Relaxed structures: P63/mmc Nd(0001) on Im-3m W(110)

5 cells of Nd(0001) on 8 of W(110), with [1-100] along [001]; the film is strained by −1.2% and −3.2% in the plane and +3.1% along its normal. The learned potential PET-MAD placed the film on the substrate, for up to three pairs of terminations. DFT then relaxed up to 6 Å on each side of the interface, with the rest of the substrate held and the rest of the film rigid, and the same atoms of each slab alone.

The interface (Nd20W48), relaxed in r2SCAN+rVV10:
68
Lattice="-3.6475 -5.1584 0 5.4713 -7.7376 0 0 0 35.84" pbc="T T F"
W -0.911 -9.024 6.624
W 1.825 -9.024 6.624
W -1.823 -6.445 6.624
W 0.913 -6.445 6.624
W 3.648 -6.445 6.624
W -2.735 -3.866 6.624
W 0.001 -3.866 6.624
W -0.911 -1.287 6.624
W 0.913 -10.315 8.775
W 0.001 -7.736 8.775
W 2.737 -7.736 8.775
W -3.646 -5.157 8.775
W -0.911 -5.157 8.775
W 1.825 -5.157 8.775
W -1.823 -2.578 8.775
W 0.913 -2.578 8.775
W 1.824 -9.027 11.003
W -1.824 -6.448 11.003
W 0.912 -6.448 11.003
W 3.647 -6.448 11.003
W -2.736 -3.869 11.003
W 0 -3.869 11.003
W 2.736 -3.869 11.003
W -0.912 -1.29 11.003
W 0.911 -10.314 13.235
W 3.646 -10.316 13.235
W 0 -7.738 13.235
W 2.735 -7.737 13.239
W -0.912 -5.157 13.239
W 1.824 -5.157 13.24
W 0.913 -2.579 13.235
W -0.001 -0.002 13.236
W 2.734 -11.596 15.468
W -0.91 -9.023 15.467
W 1.82 -9.029 15.467
W -1.826 -6.454 15.464
W 3.648 -6.454 15.466
W 0.913 -6.445 15.467
W -0.009 -3.869 15.465
W -0.905 -1.287 15.468
W 2.782 -7.72 17.643
W 1.796 -5.193 17.631
W -0.921 -5.11 17.639
W 0.9 -10.288 17.689
W 3.597 -10.324 17.674
W -0.001 -7.74 17.698
W 0.949 -2.581 17.68
W 0.007 -0.048 17.67
Nd 1.695 -11.658 20.382
Nd 1.958 -8.183 20.408
Nd -0.995 -6.059 20.386
Nd 2.402 -4.392 20.369
Nd -0.568 -2.312 20.368
Nd 2.89 -9.955 23.376
Nd -0.052 -7.882 23.391
Nd 3.23 -6.331 23.393
Nd -2.972 -5.819 23.386
Nd 0.301 -4.277 23.389
Nd 0.686 -9.898 26.385
Nd 3.969 -8.351 26.385
Nd 1.051 -6.287 26.385
Nd -1.867 -4.224 26.385
Nd 1.415 -2.677 26.385
Nd 2.728 -10.101 29.322
Nd -0.19 -8.038 29.322
Nd 3.093 -6.491 29.322
Nd 0.175 -4.427 29.322
Nd 0.54 -0.816 29.322

The strained slab of P63/mmc Nd(0001) alone (Nd20), relaxed in r2SCAN+rVV10:
20
Lattice="-3.6475 -5.1584 0 5.4713 -7.7376 0 0 0 22.4" pbc="T T F"
Nd 3.499 -8.851 6.711
Nd 0.212 -10.402 6.83
Nd 0.966 -3.183 6.837
Nd -2.35 -4.733 6.865
Nd 0.6 -6.777 6.958
Nd 1.451 -8.77 9.688
Nd 4.658 -7.199 9.694
Nd -1.518 -6.686 9.735
Nd 1.774 -5.1 9.732
Nd -1.139 -3.039 9.662
Nd 0.269 -10.358 12.755
Nd 3.552 -8.81 12.755
Nd 0.634 -6.747 12.755
Nd -2.284 -4.684 12.755
Nd 0.999 -3.136 12.755
Nd 2.312 -10.561 15.692
Nd -0.606 -8.498 15.692
Nd 2.677 -6.95 15.692
Nd -0.241 -4.887 15.692
Nd 0.123 -1.276 15.692
